Relaxed crystal structures

Na2HgCl4 (Pbam), relaxed in r2SCAN:
{"group": "Pbam", "cell": {"a": 7.093, "b": 11.741, "c": 4.039}, "sites": [["Na", "4g", 0.0931, 0.3179, 0], ["Hg", "2b", 0, 0, 0.5], ["Cl", "4g", 0.2534, 0.0461, 0], ["Cl", "4h", 0.1235, 0.7938, 0.5]]}

Na2HgF4 (Pbam), relaxed in r2SCAN:
{"group": "Pbam", "cell": {"a": 5.826, "b": 9.728, "c": 3.441}, "sites": [["Na", "4g", 0.0651, 0.3185, 0], ["Hg", "2b", 0, 0, 0.5], ["F", "4g", 0.2608, 0.0373, 0], ["F", "4h", 0.1574, 0.7877, 0.5]]}

Na2HgF4 (Cmmm), relaxed in r2SCAN:
{"group": "Cmmm", "cell": {"a": 6.508, "b": 9.527, "c": 3.478}, "sites": [["Hg", "2a", 0, 0, 0], ["Na", "4f", 0.25, 0.25, 0.5], ["F", "4h", 0.2315, 0, 0.5], ["F", "4i", 0, 0.2382, 0]]}

Na2CdF4 (Cmmm), relaxed in r2SCAN:
{"group": "Cmmm", "cell": {"a": 6.505, "b": 9.5, "c": 3.397}, "sites": [["Cd", "2a", 0, 0, 0], ["Na", "4f", 0.25, 0.25, 0.5], ["F", "4h", 0.221, 0, 0.5], ["F", "4i", 0, 0.2319, 0]]}

Cs2HgI4 (P21/m), relaxed in r2SCAN:
{"group": "P2_1/m", "cell": {"a": 7.996, "b": 8.479, "c": 11.102, "beta": 110.19}, "sites": [["Cs", "2e", 0.7925, 0.25, 0.5866], ["Cs", "2e", 0.6961, 0.25, 0.0382], ["Hg", "2e", 0.3059, 0.25, 0.2184], ["I", "2e", 0.0791, 0.25, 0.3621], ["I", "2e", 0.1355, 0.25, 0.9469], ["I", "4f", 0.5369, 0.987, 0.2816]]}

Rb2HgF4 (I4/mmm), relaxed in r2SCAN:
{"group": "I4/mmm", "cell": {"a": 4.582, "c": 13.745}, "sites": [["Rb", "4e", 0, 0, 0.3594], ["Hg", "2a", 0, 0, 0], ["F", "4c", 0, 0.5, 0], ["F", "4e", 0, 0, 0.1631]]}
